Relaxed structures: R-3m Ge4As2Te7(0001) on R-3m MgB9N(10-11)

5 cells of Ge4As2Te7(0001) on 2 of MgB9N(10-11), with [10-10] along [1-10-1]; the film is strained by +3.4% and −2.5% in the plane and +0.2% along its normal. The learned potential PET-MAD placed the film on the substrate, for up to three pairs of terminations. DFT then relaxed up to 6 Å on each side of the interface, with the rest of the substrate held and the rest of the film rigid, and the same atoms of each slab alone.

The interface (10 As, 144 B, 20 Ge, 16 Mg, 16 N and 35 Te atoms), relaxed in r2SCAN+rVV10:
241
Lattice="2.7379 6.8397 0 -8.2138 6.8397 0 0 0 53.76" pbc="T T F"
B 0 3.509 6.934
B -2.738 10.348 6.934
B -3.538 5.949 7.037
B 1.938 5.949 7.037
B -1.937 5.95 7.037
B -4.675 12.79 7.037
B -0.003 0.467 7.083
B -2.741 7.307 7.083
N -2.737 2.497 7.183
N -5.475 9.336 7.183
Mg -5.471 7.343 7.403
Mg 0.005 7.343 7.403
B -4.571 4.779 7.607
B -0.9 4.781 7.604
B 0.905 4.779 7.607
B -3.638 11.621 7.604
B 0.001 2.02 7.716
B -1.503 3.034 7.671
B -2.737 8.86 7.716
B -6.711 9.876 7.667
B -4.241 9.874 7.671
B -1.235 9.876 7.667
B -5.475 5.128 9.131
B 0.001 5.128 9.131
B -4.022 4.061 9.192
B -1.452 4.062 9.192
B 1.453 4.06 9.192
B -4.19 10.902 9.192
B -0.881 2.346 9.258
B 0.882 2.346 9.258
B -3.619 9.186 9.258
B -1.856 9.186 9.258
Mg -2.738 6.588 9.433
Mg -5.476 13.428 9.433
N -2.737 4.525 9.831
N -5.475 11.364 9.831
B -5.476 6.608 9.923
B 0 6.608 9.923
B 0.001 3.638 10.128
B -6.347 8.105 10.091
B -4.605 8.107 10.094
B -0.872 8.105 10.091
B 0.871 8.107 10.094
B -2.737 10.478 10.128
B -2.738 4.572 11.331
B -5.476 11.412 11.331
B -6.347 6.933 11.389
B -4.605 6.933 11.389
B -0.871 6.933 11.389
B 0.871 6.933 11.389
B -5.476 8.454 11.545
B 0 8.454 11.545
N 0 3.639 11.655
N -2.738 10.479 11.655
Mg 0 1.61 12.137
Mg -2.738 8.45 12.137
B -3.623 5.843 12.231
B -1.853 5.843 12.231
B 1.853 5.843 12.231
B -4.591 12.683 12.231
B -4.193 4.141 12.297
B -1.283 4.141 12.297
B 1.283 4.141 12.297
B -4.021 10.981 12.297
B -2.738 3.097 12.358
B -5.476 9.937 12.358
B -2.738 6.198 13.722
B -5.476 13.037 13.722
B -3.623 3.452 13.849
B -1.853 3.452 13.849
B -4.193 5.154 13.783
B -1.283 5.154 13.783
B 1.283 5.154 13.783
B -6.361 10.291 13.849
B -4.591 10.291 13.849
B -4.021 11.994 13.783
Mg -5.476 7.685 13.943
Mg 0 7.685 13.943
N -5.476 5.656 14.425
N 0 5.656 14.425
B 0 0.841 14.535
B -2.738 7.68 14.535
B -0.871 2.362 14.691
B 0.871 2.362 14.691
B -2.738 4.723 14.748
B -3.609 9.202 14.691
B -1.867 9.202 14.691
B -5.476 11.563 14.748
B -5.476 5.668 15.945
B 0 5.668 15.945
B -0.871 1.19 16.003
B -7.342 8.029 16.003
B -3.609 8.029 16.003
B -1.867 8.029 16.003
B 0 2.711 16.159
B -2.738 9.55 16.159
N -2.738 4.735 16.269
N -5.476 11.575 16.269
Mg -2.738 2.706 16.751
B -6.361 6.939 16.844
B -4.591 6.939 16.844
B -0.885 6.939 16.844
B 0.885 6.939 16.844
Mg -5.476 9.546 16.751
B -4.021 5.237 16.911
B -1.455 5.237 16.911
B 1.455 5.237 16.911
B -4.193 12.077 16.911
B 0 4.193 16.971
B -2.738 11.033 16.971
B -5.476 7.294 18.336
B 0 7.294 18.336
B -6.931 6.25 18.397
B -4.021 6.25 18.397
B -1.455 6.25 18.397
B 1.455 6.25 18.397
B -4.591 4.548 18.463
B -0.885 4.548 18.463
B 0.885 4.548 18.463
B -3.623 11.387 18.463
Mg 0 1.942 18.557
Mg -2.738 8.781 18.557
N -2.738 6.752 19.039
N -5.476 13.592 19.039
B -5.476 8.776 19.149
B 0 8.776 19.149
B -3.609 3.458 19.304
B -1.867 3.458 19.304
B -6.347 10.298 19.304
B -4.605 10.298 19.304
B -5.476 5.819 19.362
B 0 5.819 19.362
B -1.87 2.283 20.613
B -2.737 6.757 20.565
B -6.342 9.121 20.61
B -4.605 9.124 20.618
B -0.866 9.117 20.623
B -5.478 13.595 20.563
B -2.739 3.807 20.768
B -5.475 10.644 20.781
N -5.478 5.858 20.87
N 0 5.854 20.885
Mg 0.008 3.794 21.219
Mg -2.734 10.646 21.217
B -7.33 8.036 21.439
B -0.886 1.195 21.451
B -6.76 6.336 21.517
B -4.193 6.335 21.508
B -1.289 6.324 21.533
B 1.288 6.333 21.531
B -3.622 8.035 21.462
B -1.85 8.031 21.478
B -2.745 5.289 21.585
B -5.474 12.133 21.607
B 0.002 1.552 22.937
B -6.708 7.395 23.005
B -4.246 7.376 23.011
B 1.245 7.385 23.032
B -2.749 8.362 23.001
B -1.851 5.633 23.134
B -3.672 5.652 23.096
B -1.246 7.365 23.062
B -4.549 12.514 23.138
Mg -2.756 3.013 23.21
B 1.837 5.671 23.155
Mg -5.48 9.868 23.282
B -2.725 9.943 23.535
B 0.031 3.105 23.563
B -4.629 4.433 23.614
B -0.847 4.431 23.63
B 0.853 4.447 23.642
N -5.478 7.881 23.595
N 0.001 7.862 23.591
B -3.575 11.294 23.657
B 0.027 0.121 23.934
B -2.784 6.89 23.946
Te -7.75 7.905 25.993
Te -3.489 7.035 26.09
Te 0.132 5.66 26.236
Te -3.173 2.851 26.262
Te -4.41 10.907 26.317
As -2.12 5.296 27.64
As -6.279 6.328 27.578
As 0.985 7.868 27.675
As -2.619 9.364 27.86
As -6.551 10.775 27.996
Te -5.253 8.575 29.586
Te -5.732 12.767 29.628
Te -0.821 3.155 29.712
Te -4.657 4.542 29.664
Te -1.344 7.306 29.671
Ge -3.057 2.81 31.313
Ge 0.228 5.546 31.313
Ge -3.605 6.914 31.313
Ge -7.438 8.282 31.313
Ge -4.152 11.018 31.313
Te -2.27 4.905 33.115
Te -6.103 6.273 33.115
Te 1.016 7.641 33.115
Te -2.817 9.009 33.115
Te -6.651 10.377 33.115
Ge -0.667 3.245 34.805
Ge -4.5 4.612 34.805
Ge -1.215 7.348 34.805
Ge -5.048 8.716 34.805
Ge -5.596 12.82 34.805
Te 0.108 5.355 36.598
Te -3.725 6.723 36.598
Te -7.558 8.091 36.598
Te -0.439 9.459 36.598
Te -4.272 10.827 36.598
Ge -2.147 5.086 38.359
Ge -5.981 6.454 38.359
Ge 1.138 7.822 38.359
Ge -2.695 9.19 38.359
Ge -6.528 10.558 38.359
Te -0.84 3.076 40.086
Te -4.673 4.444 40.086
Te -1.387 7.18 40.086
Te -5.221 8.548 40.086
Te -5.768 12.652 40.086
Ge -3.058 2.8 41.88
Ge 0.228 5.535 41.88
Ge -3.605 6.903 41.88
Ge -7.438 8.271 41.88
Ge -4.153 11.007 41.88
Te -2.251 4.871 43.552
Te -6.084 6.239 43.552
Te 1.034 7.607 43.552
Te -2.799 8.975 43.552
Te -6.632 10.342 43.552
As -0.62 3.161 45.393
As -4.453 4.529 45.393
As -1.167 7.265 45.393
As -5 8.633 45.393
As -5.548 12.736 45.393
Te 0.16 5.261 46.93
Te -3.673 6.629 46.93
Te -7.506 7.997 46.93
Te -0.387 9.364 46.93
Te -4.22 10.732 46.93

The strained slab of R-3m Ge4As2Te7(0001) alone (10 As, 20 Ge and 35 Te atoms), relaxed in r2SCAN+rVV10:
65
Lattice="2.7379 6.8397 0 -8.2138 6.8397 0 0 0 34.56" pbc="T T F"
Te -3.22 2.725 6.922
Te 0.065 5.461 6.922
Te -3.768 6.829 6.923
Te -7.601 8.197 6.923
Te -4.316 10.933 6.922
As -2.13 5.218 8.451
As -5.964 6.586 8.451
As 1.155 7.954 8.451
As -2.678 9.322 8.451
As -6.511 10.69 8.451
Te -0.836 3.094 10.333
Te -4.669 4.463 10.333
Te -1.383 7.198 10.333
Te -5.216 8.566 10.333
Te -5.764 12.67 10.334
Ge -3.06 2.738 12.004
Ge 0.226 5.474 12.004
Ge -3.607 6.842 12.004
Ge -7.44 8.21 12.004
Ge -4.155 10.945 12.004
Te -2.272 4.832 13.806
Te -6.105 6.2 13.806
Te 1.013 7.568 13.806
Te -2.82 8.936 13.806
Te -6.653 10.304 13.806
Ge -0.67 3.172 15.496
Ge -4.503 4.54 15.496
Ge -1.217 7.276 15.496
Ge -5.05 8.644 15.496
Ge -5.598 12.748 15.496
Te 0.106 5.283 17.289
Te -3.727 6.651 17.289
Te -7.56 8.019 17.289
Te -0.442 9.387 17.289
Te -4.275 10.755 17.289
Ge -2.15 5.014 19.05
Ge -5.983 6.382 19.05
Ge 1.136 7.75 19.05
Ge -2.697 9.117 19.05
Ge -6.53 10.485 19.05
Te -0.842 3.004 20.777
Te -4.675 4.372 20.777
Te -1.39 7.108 20.777
Te -5.223 8.476 20.777
Te -5.77 12.58 20.777
Ge -3.06 2.727 22.571
Ge 0.226 5.463 22.571
Ge -3.608 6.831 22.571
Ge -7.441 8.199 22.571
Ge -4.155 10.935 22.571
Te -2.253 4.798 24.243
Te -6.086 6.166 24.243
Te 1.032 7.534 24.243
Te -2.801 8.902 24.243
Te -6.634 10.27 24.243
As -0.622 3.088 26.084
As -4.455 4.457 26.084
As -1.17 7.192 26.084
As -5.003 8.56 26.084
As -5.55 12.664 26.084
Te 0.158 5.188 27.621
Te -3.675 6.556 27.621
Te -7.508 7.924 27.621
Te -0.39 9.292 27.621
Te -4.223 10.66 27.621

The interface (10 As, 144 B, 20 Ge, 16 Mg, 16 N and 35 Te atoms), relaxed in r2SCAN+rVV10:
241
Lattice="2.7379 6.8397 0 -8.2138 6.8397 0 0 0 53.76" pbc="T T F"
B -1.346 2.938 7.04
B -2.734 3.965 6.985
B -6.867 9.777 7.04
B -4.084 9.778 7.04
B -1.391 9.777 7.04
B -5.472 10.805 6.985
B -6.304 8.076 7.086
B -4.649 8.076 7.085
B -0.828 8.076 7.086
B 0.827 8.076 7.085
Mg -5.486 5.531 7.233
Mg -0.01 5.531 7.233
N 0.002 3.392 7.526
N -2.736 10.232 7.526
B -2.738 5.515 7.593
B -5.476 12.354 7.593
B -7.364 6.999 7.76
B -3.589 6.996 7.759
B -1.888 6.999 7.76
B 1.886 6.996 7.759
B -2.738 2.495 7.978
B -5.476 9.335 7.978
B 0.001 3.464 9.066
B -3.601 5.846 9.106
B -1.873 5.848 9.107
B 1.875 5.846 9.106
B -2.737 10.303 9.066
B -4.611 12.687 9.107
B 0 0.511 9.26
B -2.738 7.351 9.26
N -2.737 2.559 9.476
N -5.475 9.398 9.476
Mg -5.476 7.358 9.809
Mg 0 7.358 9.809
B -4.591 4.764 9.948
B -0.884 4.764 9.948
B 0.885 4.764 9.948
B -3.622 11.603 9.948
B 0.001 1.99 10.088
B -1.453 3.057 10.057
B -2.737 8.829 10.088
B -6.759 9.896 10.057
B -4.191 9.897 10.057
B -1.283 9.896 10.057
B -5.476 5.102 11.447
B 0 5.102 11.447
B -4.021 4.058 11.508
B -1.455 4.058 11.508
B 1.455 4.058 11.508
B -4.193 10.898 11.508
B -0.885 2.356 11.574
B 0.885 2.356 11.574
B -3.623 9.195 11.574
B -1.853 9.195 11.574
Mg -2.738 6.589 11.668
Mg -5.476 13.429 11.668
N -2.738 4.56 12.15
N -5.476 11.4 12.15
B -5.476 6.584 12.259
B 0 6.584 12.259
B -6.347 8.106 12.415
B -4.605 8.106 12.415
B -0.871 8.106 12.415
B 0.871 8.106 12.415
B 0 3.627 12.473
B -2.738 10.467 12.473
B -2.738 4.572 13.67
B -6.347 6.933 13.728
B -4.605 6.933 13.728
B -0.871 6.933 13.728
B 0.871 6.933 13.728
B -5.476 11.412 13.67
B -5.476 8.454 13.884
B 0 8.454 13.884
N 0 3.639 13.993
N -2.738 10.479 13.993
Mg 0 1.61 14.475
Mg -2.738 8.45 14.475
B -4.193 4.141 14.636
B -1.283 4.141 14.636
B 1.283 4.141 14.636
B -3.623 5.843 14.569
B -1.853 5.843 14.569
B 1.853 5.843 14.569
B -4.021 10.981 14.636
B -4.591 12.683 14.569
B -2.738 3.097 14.696
B -5.476 9.937 14.696
B -4.193 5.154 16.121
B -1.283 5.154 16.121
B 1.283 5.154 16.121
B -2.738 6.198 16.061
B -4.021 11.994 16.121
B -5.476 13.037 16.061
B -3.623 3.452 16.188
B -1.853 3.452 16.188
B -6.361 10.291 16.188
B -4.591 10.291 16.188
Mg -5.476 7.685 16.282
Mg 0 7.685 16.282
N -5.476 5.656 16.764
N 0 5.656 16.764
B 0 0.841 16.873
B -2.738 7.68 16.873
B -0.871 2.362 17.029
B 0.871 2.362 17.029
B -3.609 9.202 17.029
B -1.867 9.202 17.029
B -2.738 4.723 17.087
B -5.476 11.563 17.087
B -0.871 1.19 18.342
B -5.476 5.668 18.284
B 0 5.668 18.284
B -7.342 8.029 18.342
B -3.609 8.029 18.342
B -1.867 8.029 18.342
B 0 2.711 18.497
B -2.738 9.55 18.497
N -2.738 4.735 18.607
N -5.476 11.575 18.607
Mg -2.738 2.706 19.089
Mg -5.476 9.546 19.089
B -4.021 5.237 19.25
B -1.455 5.237 19.25
B 1.455 5.237 19.25
B -6.361 6.939 19.183
B -4.591 6.939 19.183
B -0.885 6.939 19.183
B 0.885 6.939 19.183
B -4.193 12.077 19.25
B 0 4.193 19.31
B -2.738 11.033 19.31
B -6.928 6.247 20.749
B 1.458 6.247 20.747
B -4.031 6.251 20.71
B -1.446 6.25 20.705
B -5.479 7.297 20.681
B 0 7.3 20.673
B -0.888 4.547 20.802
B 0.888 4.547 20.799
B -4.59 4.55 20.807
B -3.623 11.382 20.808
Mg -0.001 1.928 20.911
Mg -2.743 8.812 20.867
N -2.739 6.763 21.287
N -5.471 13.568 21.413
B -5.473 8.778 21.495
B -0.014 8.783 21.483
B -1.874 3.459 21.645
B -6.347 10.302 21.645
B -3.615 3.464 21.653
B -5.48 5.82 21.711
B 0.004 5.821 21.693
B -4.606 10.289 21.651
B -2.733 6.79 22.761
B -5.472 13.615 22.944
B -1.891 2.277 22.959
B -4.655 9.123 23.014
B -0.864 9.14 22.988
B -6.358 9.154 22.968
B -2.739 3.789 23.145
B -5.471 10.657 23.125
N 0.004 5.851 23.23
N -5.48 5.838 23.269
Mg -0.058 3.743 23.528
Mg -2.791 10.576 23.564
B -4.145 6.369 23.692
B -1.321 6.388 23.663
B -3.604 8.006 23.71
B -1.898 8.024 23.687
B -0.894 1.228 23.808
B -2.727 5.339 23.759
B 1.268 6.426 23.826
B -7.429 8.129 23.761
B -6.772 6.321 23.896
B -5.448 12.13 23.934
Te -2.597 6.634 25.668
Te 1.582 5.234 25.902
Te -6.434 7.584 25.881
Te -1.953 2.231 26.282
Te -2.886 10.41 26.48
As -0.31 0.453 27.582
As -1.344 4.527 27.599
As -4.769 5.764 27.611
As -1.229 8.69 28.146
As -5.086 10.109 28.06
Te -3.3 3.999 29.638
Te -3.92 8.038 29.648
Te 0.491 2.504 29.706
Te -0.1 6.572 29.659
Te -4.414 12.094 29.701
Ge -1.751 2.18 31.341
Ge 1.534 4.915 31.341
Ge -2.299 6.283 31.341
Ge -6.132 7.651 31.341
Ge -2.846 10.387 31.341
Te -0.964 4.274 33.142
Te -4.797 5.642 33.142
Te 2.322 7.01 33.142
Te -1.511 8.378 33.142
Te -5.345 9.746 33.142
Ge 0.639 2.614 34.833
Ge -3.194 3.982 34.833
Ge 0.091 6.718 34.833
Ge -3.742 8.086 34.833
Ge -4.29 12.19 34.833
Te -1.871 1.989 36.626
Te 1.414 4.725 36.626
Te -2.419 6.093 36.626
Te -6.252 7.461 36.626
Te -2.966 10.197 36.626
Ge -0.294 0.352 38.387
Ge -0.841 4.455 38.387
Ge -4.674 5.823 38.387
Ge -1.389 8.559 38.387
Ge -5.222 9.927 38.387
Te 0.466 2.446 40.114
Te -3.367 3.814 40.114
Te -0.081 6.55 40.114
Te -3.915 7.918 40.114
Te -4.462 12.021 40.114
Ge -1.752 2.169 41.907
Ge 1.534 4.905 41.907
Ge -2.299 6.273 41.907
Ge -6.132 7.641 41.907
Ge -2.847 10.377 41.907
Te -0.945 4.24 43.58
Te -4.778 5.608 43.58
Te 2.341 6.976 43.58
Te -1.493 8.344 43.58
Te -5.326 9.712 43.58
As 0.686 2.53 45.421
As -3.147 3.898 45.421
As 0.139 6.634 45.421
As -3.694 8.002 45.421
As -4.242 12.106 45.421
Te -1.819 1.894 46.958
Te 1.466 4.63 46.958
Te -2.367 5.998 46.958
Te -6.2 7.366 46.958
Te -2.914 10.102 46.958
